Relaxed structures from a DFT study of an ordered monolayer of the phosphonic acid C2H7O3P (R-PO(OH)2 → RPO3H* + ½ H2, R = ethyl) on bare Ru(0001)

They can include metastable forms, forms that only their symmetry keeps from distorting, and reference structures, such as a clean host or a free molecule. Many lattices were held, and may come from another functional. Learned potentials proposed many of the starting structures, and made any amorphous part.

A slab (4 C, 12 H, 6 O, 2 P and 28 Ru atoms), relaxed in rev-vdW-DF2 with the first 14 atoms held:
52
Lattice="-9.4395 2.3357 0 0 -4.6713 0 0 0 30" pbc="T T F"
Ru -5.394 -3.114 1
Ru -2.697 -3.114 1
Ru 0 -3.114 1
Ru -6.742 -0.779 1
Ru -4.045 -0.779 1
Ru -1.349 -0.779 1
Ru -8.091 1.557 1
Ru -1.349 -3.893 3.126
Ru -8.091 -1.557 3.126
Ru -5.394 -1.557 3.126
Ru -2.697 -1.557 3.126
Ru 0 -1.557 3.126
Ru -6.742 0.779 3.126
Ru -4.045 0.779 3.126
Ru -5.393 -3.117 5.272
Ru -2.699 -3.112 5.292
Ru 0 -3.118 5.278
Ru -6.74 -0.782 5.268
Ru -4.04 -0.782 5.282
Ru -1.351 -0.779 5.285
Ru -8.088 1.554 5.269
Ru -1.348 -3.889 7.333
Ru -8.056 -1.562 7.332
Ru -5.415 -1.566 7.331
Ru -9.427 0.779 7.322
Ru -6.743 0.776 7.287
Ru -4.067 0.768 7.333
Ru -2.695 -1.558 7.351
O -0.016 -1.612 9.491
O -7.997 -1.417 9.478
O -2.737 -1.44 9.529
O -4.303 0.637 9.535
O -1.108 -3.916 9.643
H -5.01 -2.685 9.735
O -5.273 -1.693 9.659
H -0.897 -0.24 9.722
P -4 -0.776 10.049
P -9.227 -0.699 10.004
C -9.121 -0.611 11.805
H -7.716 1.068 11.757
C -3.975 -0.729 11.858
H -6.961 -0.532 11.898
H -2.633 -3.687 11.977
H -0.57 -2.404 12.168
H -4.04 -1.769 12.221
H -9.175 -1.636 12.207
H -1.826 -0.577 12.185
H -4.9 -0.219 12.171
C -7.816 0.076 12.226
C -2.742 -0.016 12.42
H -7.767 0.195 13.32
H -2.813 0.088 13.514

A slab (4 C, 12 H, 6 O, 2 P and 28 Ru atoms), relaxed in rev-vdW-DF2 with the first 14 atoms held:
52
Lattice="-5.394 -4.6713 0 1.3485 -7.007 0 0 0 30" pbc="T T F"
Ru -4.045 -10.121 1
Ru -2.697 -7.786 1
Ru 0 -7.786 1
Ru -4.045 -5.45 1
Ru -1.348 -5.45 1
Ru -2.697 -3.114 1
Ru 0 -3.114 1
Ru -4.045 -8.564 3.126
Ru -1.348 -8.564 3.126
Ru -2.697 -6.228 3.126
Ru 0 -6.228 3.126
Ru -4.045 -3.893 3.126
Ru -1.348 -3.893 3.126
Ru 0 -1.557 3.126
Ru -4.037 -10.12 5.268
Ru -2.695 -7.785 5.289
Ru 0.004 -7.797 5.286
Ru -1.345 -5.453 5.281
Ru -4.046 -5.448 5.275
Ru -2.698 -3.113 5.269
Ru 0.005 -3.111 5.279
Ru -4.033 -8.58 7.339
Ru -2.704 -6.205 7.339
Ru 0.027 -6.24 7.313
Ru -4.042 -3.889 7.293
Ru -1.375 -3.887 7.32
Ru -1.373 -8.572 7.352
Ru 0.022 -1.549 7.356
O -1.417 -8.424 9.513
O 0.085 -6.295 9.462
O -1.437 -3.824 9.489
O 0.083 -1.702 9.528
O -4.286 -8.682 9.656
O -2.447 -6.122 9.681
H -2.161 -5.129 9.728
H 0.82 -5.003 9.7
P -1.148 -7.029 10.028
P -0.186 -3.102 10.027
H -0.149 -0.374 11.705
C -0.954 -7.019 11.839
C -0.308 -3.149 11.832
H 0.788 -5.727 12.136
H -0.673 -4.155 12.098
H -1.113 -2.452 12.108
H -1.331 -7.99 12.198
H -3.993 -6.529 12.238
H -3.634 -8.263 12.336
C 0.495 -6.774 12.288
H -1.634 -6.256 12.256
C -4.395 -7.501 12.558
H 0.613 -7.006 13.358
H -4.548 -7.472 13.648

A slab (4 C, 12 H, 6 O, 2 P and 28 Ru atoms), relaxed in rev-vdW-DF2 with the first 14 atoms held:
52
Lattice="-9.4395 2.3357 0 0 -4.6713 0 0 0 30" pbc="T T F"
Ru -5.394 -3.114 1
Ru -2.697 -3.114 1
Ru 0 -3.114 1
Ru -6.742 -0.779 1
Ru -4.045 -0.779 1
Ru -1.349 -0.779 1
Ru -8.091 1.557 1
Ru -1.349 -3.893 3.126
Ru -8.091 -1.557 3.126
Ru -5.394 -1.557 3.126
Ru -2.697 -1.557 3.126
Ru 0 -1.557 3.126
Ru -6.742 0.779 3.126
Ru -4.045 0.779 3.126
Ru -5.398 -3.114 5.285
Ru -2.693 -3.124 5.26
Ru -9.437 -0.78 5.28
Ru -6.742 -0.784 5.286
Ru -4.054 -0.783 5.271
Ru -1.336 -0.772 5.267
Ru -8.085 1.556 5.291
Ru -1.337 -3.894 7.292
Ru -2.675 -1.58 7.292
Ru -6.736 0.777 7.315
Ru -4.03 0.765 7.332
Ru -5.396 -1.567 7.363
Ru -8.086 -1.542 7.363
Ru -0.008 -1.54 7.358
O -2.724 -1.62 9.452
O -5.239 -1.538 9.511
O -7.934 -1.177 9.46
O -3.892 0.659 9.453
O -0.223 -1.585 9.727
H -1.748 -1.539 9.754
P -4.008 -0.77 9.971
P -8.924 -0.469 10.359
H -0.396 -0.09 10.456
O -0.583 -3.854 10.864
H -7.358 0.897 11.437
C -3.837 -0.754 11.765
C -8.078 0.152 11.822
H -2.897 -2.694 12.044
H -6.692 -1.511 11.992
H -2.924 -0.172 11.975
H -4.668 -2.721 12.154
H -4.684 -0.171 12.156
C -3.772 -2.136 12.405
H -8.819 0.699 12.431
C -7.38 -0.94 12.633
H -8.112 -1.638 13.066
H -3.706 -2.052 13.501
H -6.803 -0.501 13.462

A slab (2 C, 6 H, 3 O, 1 P and 16 Ru atoms), relaxed in rev-vdW-DF2 with the first 8 atoms held:
28
Lattice="-5.394 0 0 0 -4.6713 0 0 0 30" pbc="T T F"
Ru -2.697 -3.114 1
Ru 0 -3.114 1
Ru -4.045 -0.779 1
Ru -1.349 -0.779 1
Ru -4.045 -3.893 3.126
Ru -1.349 -3.893 3.126
Ru -2.697 -1.557 3.126
Ru 0 -1.557 3.126
Ru -5.391 -3.124 5.274
Ru -2.697 -3.116 5.271
Ru -4.044 -0.784 5.271
Ru -1.354 -0.78 5.27
Ru -4.016 -3.898 7.341
Ru -1.366 -3.897 7.34
Ru -2.696 -1.558 7.296
Ru -0.01 -1.566 7.325
O -3.975 -3.71 9.487
O -0.17 -1.65 9.516
O -1.125 -3.972 9.727
H -0.859 -0.292 9.776
P -5.226 -3.051 10.045
H -3.621 -1.276 11.691
C -5.05 -2.929 11.838
H -2.878 -2.879 11.868
H -0.522 -2.364 12.222
C -3.719 -2.251 12.197
H -5.107 -3.946 12.262
H -3.642 -2.091 13.283

A slab (2 C, 6 H, 3 O, 1 P and 16 Ru atoms), relaxed in rev-vdW-DF2 with the first 8 atoms held:
28
Lattice="2.697 4.6713 0 -2.697 4.6713 0 0 0 30" pbc="T T F"
Ru 0 1.557 1
Ru -1.348 3.893 1
Ru 1.348 3.893 1
Ru 0 6.228 1
Ru 0 3.114 3.126
Ru -1.349 5.45 3.126
Ru 1.348 5.45 3.126
Ru 0 7.786 3.126
Ru 0.008 1.564 5.27
Ru -1.354 3.892 5.276
Ru 1.348 3.888 5.283
Ru -0.001 6.228 5.275
Ru -0.013 3.13 7.336
Ru -1.353 5.449 7.289
Ru 1.372 5.455 7.316
Ru -0.01 7.779 7.353
O -0.054 3.301 9.488
O 1.498 5.373 9.598
O -0.158 7.738 9.6
H 0.831 6.077 9.84
P 1.271 3.801 10.035
C 1.148 3.853 11.838
H -0.935 4.495 11.825
H 0.227 5.822 12.083
H 0.98 2.811 12.161
H 2.123 4.171 12.243
C 0.013 4.767 12.317
H -0.12 4.688 13.407

A slab (2 C, 6 H, 3 O, 1 P and 16 Ru atoms), relaxed in rev-vdW-DF2 with the first 8 atoms held:
28
Lattice="-5.394 0 0 0 -4.6713 0 0 0 30" pbc="T T F"
Ru -2.697 -3.114 1
Ru 0 -3.114 1
Ru -4.045 -0.779 1
Ru -1.349 -0.779 1
Ru -4.045 -3.893 3.126
Ru -1.349 -3.893 3.126
Ru -2.697 -1.557 3.126
Ru 0 -1.557 3.126
Ru -5.391 -3.123 5.271
Ru -2.695 -3.12 5.264
Ru -4.05 -0.792 5.276
Ru -1.349 -0.78 5.272
Ru -4.013 -3.898 7.34
Ru -1.359 -3.898 7.312
Ru -2.676 -1.563 7.303
Ru -0.019 -1.568 7.354
O -3.759 -3.613 9.43
O -0.095 -1.675 9.52
H -0.458 -0.253 10.134
P -4.898 -2.935 10.199
O -0.678 -3.978 10.451
H -3.573 -1.566 11.557
C -4.276 -2.381 11.797
H -2.755 -3.912 12.073
H -5.127 -1.929 12.336
C -3.591 -3.465 12.632
H -4.299 -4.26 12.909
H -3.191 -3.033 13.562

A slab (2 C, 6 H, 3 O, 1 P and 20 Ru atoms), relaxed in rev-vdW-DF2 with the first 10 atoms held:
32
Lattice="-6.7425 -2.3357 0 0 -4.6713 0 0 0 30" pbc="T T F"
Ru -4.045 -5.45 1
Ru -5.394 -3.114 1
Ru -2.697 -3.114 1
Ru 0 -3.114 1
Ru -1.349 -0.779 1
Ru -5.394 -6.228 3.126
Ru -4.045 -3.893 3.126
Ru -1.349 -3.893 3.126
Ru -2.697 -1.557 3.126
Ru 0 -1.557 3.126
Ru -6.739 -5.456 5.279
Ru -4.045 -5.453 5.278
Ru -5.394 -3.121 5.279
Ru -2.693 -3.121 5.271
Ru -1.347 -0.785 5.269
Ru -5.38 -6.241 7.338
Ru -1.38 -3.895 7.31
Ru -2.673 -1.558 7.308
Ru -4.001 -3.901 7.358
Ru -0.043 -1.565 7.362
O -5.226 -6.329 9.515
O -0.074 -1.379 9.517
O -4.269 -3.98 9.744
H -4.539 -4.971 9.788
P -5.561 -3.053 10.066
H -0.348 -3.556 11.741
C -5.705 -2.913 11.858
H -1.137 -0.456 11.952
C -0.263 -4.53 12.248
H -4.812 -2.373 12.216
H -5.665 -3.929 12.286
H -0.303 -4.364 13.335

A slab (2 C, 6 H, 3 O, 1 P and 20 Ru atoms), relaxed in rev-vdW-DF2 with the first 10 atoms held:
32
Lattice="-6.7425 -2.3357 0 0 -4.6713 0 0 0 30" pbc="T T F"
Ru -4.045 -5.45 1
Ru -5.394 -3.114 1
Ru -2.697 -3.114 1
Ru 0 -3.114 1
Ru -1.349 -0.779 1
Ru -5.394 -6.228 3.126
Ru -4.045 -3.893 3.126
Ru -1.349 -3.893 3.126
Ru -2.697 -1.557 3.126
Ru 0 -1.557 3.126
Ru -6.74 -5.453 5.276
Ru -4.048 -5.456 5.274
Ru -5.397 -3.119 5.278
Ru -2.694 -3.12 5.267
Ru -1.343 -0.778 5.279
Ru -3.993 -3.892 7.312
Ru -1.39 -3.896 7.328
Ru -2.695 -1.551 7.318
Ru -5.358 -6.232 7.356
Ru -0.022 -1.564 7.365
O -5.135 -5.975 9.451
O -0.085 -1.667 9.518
H -0.507 -0.242 10.131
P -6.276 -5.277 10.2
O -0.734 -3.963 10.423
H -4.963 -3.924 11.578
C -5.674 -4.736 11.809
H -4.167 -1.608 12.105
H -6.53 -4.281 12.337
C -5.004 -5.821 12.653
H -5.717 -6.612 12.927
H -4.608 -5.388 13.583

A slab (2 C, 6 H, 3 O, 1 P and 20 Ru atoms), relaxed in rev-vdW-DF2 with the first 10 atoms held:
32
Lattice="-6.7425 -2.3357 0 0 -4.6713 0 0 0 30" pbc="T T F"
Ru -4.045 -5.45 1
Ru -5.394 -3.114 1
Ru -2.697 -3.114 1
Ru 0 -3.114 1
Ru -1.349 -0.779 1
Ru -5.394 -6.228 3.126
Ru -4.045 -3.893 3.126
Ru -1.349 -3.893 3.126
Ru -2.697 -1.557 3.126
Ru 0 -1.557 3.126
Ru -6.737 -5.455 5.269
Ru -4.043 -5.456 5.277
Ru -5.395 -3.117 5.267
Ru -2.698 -3.123 5.284
Ru -1.347 -0.786 5.278
Ru -5.419 -6.241 7.311
Ru -6.718 -3.893 7.307
Ru -2.681 -1.568 7.339
Ru -4.084 -3.908 7.359
Ru -1.301 -3.898 7.356
O -4.117 -4.081 9.514
O -2.535 -1.474 9.514
O -1.568 -3.827 9.745
H -1.837 -2.838 9.789
P -2.867 -4.75 10.064
H -4.39 -1.925 11.719
H -5.192 -5.032 11.938
C -3.017 -4.894 11.855
C -4.314 -5.625 12.234
H -2.122 -0.757 12.216
H -2.989 -3.879 12.287
H -4.359 -5.8 13.32
